Relaxed structures: Fm-3m KF(100) on Pnma LaBO3(100)

6 cells of KF(100) on 2 of LaBO3(100), with [001] along [010]; the film is strained by +4.0% and −3.2% in the plane and +0.2% along its normal. The learned potential PET-MAD placed the film on the substrate, for up to three pairs of terminations. DFT then relaxed up to 6 Å on each side of the interface, with the rest of the substrate held and the rest of the film rigid, and the same atoms of each slab alone.

The interface (28 B, 42 F, 42 K, 28 La and 84 O atoms), relaxed in r2SCAN+rVV10:
224
Lattice="5.1083 0 0 0 16.471 0 0 0 51.2" pbc="T T F"
O 1.281 0.693 6.926
B 1.278 2.047 6.897
O 1.281 8.929 6.926
B 1.278 10.283 6.897
O 0.103 2.777 7.015
O 2.453 2.778 7.024
O 0.103 11.012 7.015
O 2.453 11.013 7.024
La 3.827 0.894 7.731
La 3.827 9.13 7.731
La 1.278 4.703 7.889
La 1.278 12.938 7.889
O 2.645 6.813 8.624
O 5.024 6.809 8.627
O 2.645 15.048 8.624
O 5.024 15.045 8.627
O 3.832 4.757 8.695
B 3.833 6.138 8.689
O 3.832 12.993 8.695
B 3.833 14.374 8.689
B 1.276 2.144 9.725
B 1.276 10.379 9.725
O 0.087 1.466 9.753
O 2.465 1.466 9.758
O 0.087 9.701 9.753
O 2.465 9.701 9.758
O 1.278 3.523 9.856
O 1.278 11.758 9.856
La 1.278 7.559 10.564
La 1.278 15.795 10.564
La 3.831 3.436 10.735
La 3.831 11.671 10.735
O 3.833 7.643 11.534
O 3.833 15.879 11.534
O 2.646 5.583 11.598
O 5.015 5.58 11.598
B 3.831 6.281 11.62
O 2.646 13.818 11.598
O 5.015 13.816 11.598
B 3.831 14.516 11.62
B 1.277 1.966 12.605
O 0.091 2.663 12.628
O 2.463 2.663 12.628
B 1.277 10.202 12.605
O 0.091 10.899 12.628
O 2.463 10.899 12.628
O 1.277 0.598 12.69
O 1.277 8.834 12.69
La 1.277 4.814 13.529
La 1.277 13.05 13.529
La 3.831 0.696 13.608
La 3.831 8.932 13.608
O 3.831 4.716 14.448
O 3.831 12.952 14.448
B 3.831 6.084 14.533
O 2.645 6.781 14.51
O 5.018 6.781 14.51
B 3.831 14.32 14.533
O 2.645 15.016 14.51
O 5.018 15.016 14.51
O 0.091 1.454 15.531
O 2.463 1.454 15.531
B 1.277 2.151 15.508
O 0.091 9.69 15.531
O 2.463 9.69 15.531
B 1.277 10.387 15.508
O 1.277 3.519 15.593
O 1.277 11.755 15.593
La 1.277 7.539 16.433
La 1.277 15.775 16.433
La 3.831 3.421 16.512
La 3.831 11.657 16.512
O 2.645 5.572 17.413
O 5.018 5.572 17.413
B 3.831 6.269 17.436
O 3.831 7.637 17.351
O 2.645 13.808 17.413
O 5.018 13.808 17.413
B 3.831 14.505 17.436
O 3.831 15.873 17.351
B 1.277 1.966 18.411
O 0.091 2.663 18.434
O 2.463 2.663 18.434
B 1.277 10.202 18.411
O 0.091 10.899 18.434
O 2.463 10.899 18.434
O 1.277 0.598 18.496
O 1.277 8.834 18.496
La 1.277 4.814 19.335
La 1.277 13.05 19.335
La 3.831 0.696 19.415
La 3.831 8.932 19.415
O 3.831 4.716 20.254
B 3.831 6.084 20.339
O 2.645 6.781 20.316
O 5.018 6.781 20.316
O 3.831 12.952 20.254
B 3.831 14.32 20.339
O 2.645 15.016 20.316
O 5.018 15.016 20.316
B 1.277 2.158 21.332
B 1.277 10.385 21.328
O 0.09 1.462 21.357
O 2.464 1.462 21.358
O 1.276 3.522 21.417
O 0.091 9.688 21.356
O 2.463 9.689 21.357
O 1.277 11.749 21.404
La 1.277 7.545 22.233
La 1.277 15.77 22.206
La 3.831 3.454 22.366
La 3.831 11.671 22.357
O 3.831 7.639 23.114
O 3.831 15.857 23.067
O 2.642 5.584 23.189
O 5.021 5.584 23.189
B 3.831 6.266 23.214
O 2.639 13.812 23.161
O 5.024 13.812 23.161
B 3.831 14.482 23.183
B 1.277 1.99 24.248
O 1.278 0.611 24.327
O 0.092 2.666 24.318
O 2.462 2.666 24.317
B 1.277 10.233 24.285
O 0.088 10.911 24.299
O 2.465 10.91 24.299
O 1.277 8.857 24.374
La 3.831 0.593 25.069
La 3.831 8.878 25.13
La 1.276 4.95 25.241
La 1.276 13.139 25.192
O 3.832 13.066 25.843
O 3.83 4.79 25.929
B 3.83 6.147 26.018
O 2.65 6.854 25.995
O 5.011 6.854 25.994
B 3.831 14.403 26.096
O 2.651 15.124 26.132
O 5.011 15.125 26.133
K 1.277 1.84 27.221
F 3.83 1.766 27.228
F 1.277 11.859 27.269
F 3.83 9.071 27.547
F 1.276 4.355 27.714
K 1.276 8.043 27.858
K 3.831 11.548 27.886
K 3.83 4.164 28.355
K 1.277 14.156 28.504
K 3.832 16.192 28.696
F 3.831 13.762 28.945
F 1.277 0.192 28.963
F 1.275 7.991 30.823
F 3.829 5.213 30.948
K 1.275 5.231 31.026
K 3.829 8.058 31.054
K 1.275 10.84 31.113
F 3.829 10.684 31.235
K 3.83 2.433 31.288
F 1.275 2.667 31.333
F 1.276 13.485 31.264
K 3.831 13.477 31.334
K 1.277 16.268 31.345
F 3.83 16.306 31.34
K 1.274 2.531 33.869
F 3.829 2.531 33.869
F 1.274 5.276 33.869
K 3.829 5.276 33.869
K 1.274 8.021 33.869
F 3.829 8.021 33.869
F 1.274 10.767 33.869
K 3.829 10.767 33.869
K 1.274 13.512 33.869
F 3.829 13.512 33.869
F 1.274 16.257 33.869
K 3.829 16.257 33.869
F 1.274 2.531 36.512
K 3.829 2.531 36.512
K 1.274 5.276 36.512
F 3.829 5.276 36.512
F 1.274 8.021 36.512
K 3.829 8.021 36.512
K 1.274 10.767 36.512
F 3.829 10.767 36.512
F 1.274 13.512 36.512
K 3.829 13.512 36.512
K 1.274 16.257 36.512
F 3.829 16.257 36.512
K 1.274 2.531 39.156
F 3.829 2.531 39.156
F 1.274 5.276 39.156
K 3.829 5.276 39.156
K 1.274 8.021 39.156
F 3.829 8.021 39.156
F 1.274 10.767 39.156
K 3.829 10.767 39.156
K 1.274 13.512 39.156
F 3.829 13.512 39.156
F 1.274 16.257 39.156
K 3.829 16.257 39.156
F 1.279 2.532 41.811
K 3.837 2.54 41.802
K 1.283 5.285 41.802
F 3.833 5.277 41.811
F 1.279 8.022 41.811
K 3.837 8.03 41.802
K 1.283 10.775 41.802
F 3.833 10.767 41.811
F 1.279 13.512 41.811
K 3.837 13.52 41.802
K 1.283 16.265 41.802
F 3.833 16.257 41.811
K 1.273 2.532 44.447
F 3.827 2.528 44.425
F 1.273 5.273 44.425
K 3.828 5.277 44.447
K 1.273 8.022 44.447
F 3.827 8.019 44.425
F 1.273 10.764 44.425
K 3.828 10.767 44.447
K 1.273 13.512 44.447
F 3.827 13.509 44.425
F 1.273 16.254 44.425
K 3.828 16.257 44.447

The strained slab of Fm-3m KF(100) alone (42 F and 42 K atoms), relaxed in r2SCAN+rVV10:
84
Lattice="5.1083 0 0 0 16.471 0 0 0 30.24" pbc="T T F"
K 1.285 2.548 7.185
F 3.838 2.547 7.203
F 1.284 5.292 7.203
K 3.839 5.293 7.185
K 1.285 8.038 7.185
F 3.838 8.037 7.203
F 1.284 10.783 7.203
K 3.839 10.783 7.185
K 1.285 13.528 7.185
F 3.838 13.528 7.203
F 1.284 16.273 7.203
K 3.839 16.274 7.185
F 1.284 2.548 9.827
K 3.839 2.548 9.834
K 1.285 5.293 9.834
F 3.838 5.293 9.827
F 1.284 8.038 9.827
K 3.839 8.038 9.834
K 1.285 10.783 9.834
F 3.838 10.783 9.827
F 1.284 13.528 9.827
K 3.839 13.528 9.834
K 1.285 16.273 9.834
F 3.838 16.274 9.827
K 1.285 2.547 12.477
F 3.839 2.547 12.477
F 1.285 5.293 12.477
K 3.839 5.293 12.477
K 1.285 8.038 12.477
F 3.839 8.038 12.477
F 1.285 10.783 12.477
K 3.839 10.783 12.477
K 1.285 13.528 12.477
F 3.839 13.528 12.477
F 1.285 16.273 12.477
K 3.839 16.273 12.477
F 1.285 2.547 15.12
K 3.839 2.547 15.12
K 1.285 5.293 15.12
F 3.839 5.293 15.12
F 1.285 8.038 15.12
K 3.839 8.038 15.12
K 1.285 10.783 15.12
F 3.839 10.783 15.12
F 1.285 13.528 15.12
K 3.839 13.528 15.12
K 1.285 16.273 15.12
F 3.839 16.273 15.12
K 1.285 2.547 17.764
F 3.839 2.547 17.764
F 1.285 5.293 17.764
K 3.839 5.293 17.764
K 1.285 8.038 17.764
F 3.839 8.038 17.764
F 1.285 10.783 17.764
K 3.839 10.783 17.764
K 1.285 13.528 17.764
F 3.839 13.528 17.764
F 1.285 16.273 17.764
K 3.839 16.273 17.764
F 1.29 2.548 20.419
K 3.848 2.556 20.409
K 1.294 5.301 20.409
F 3.844 5.293 20.419
F 1.29 8.038 20.419
K 3.848 8.046 20.409
K 1.294 10.791 20.409
F 3.844 10.783 20.419
F 1.29 13.528 20.419
K 3.848 13.536 20.409
K 1.294 16.282 20.409
F 3.844 16.274 20.419
F 3.838 2.545 23.033
F 1.284 5.29 23.033
F 3.838 8.035 23.033
F 1.284 10.78 23.033
F 3.838 13.525 23.033
F 1.284 16.27 23.033
K 1.284 2.548 23.055
K 3.838 5.293 23.055
K 1.284 8.038 23.055
K 3.838 10.783 23.055
K 1.284 13.528 23.055
K 3.838 16.274 23.055
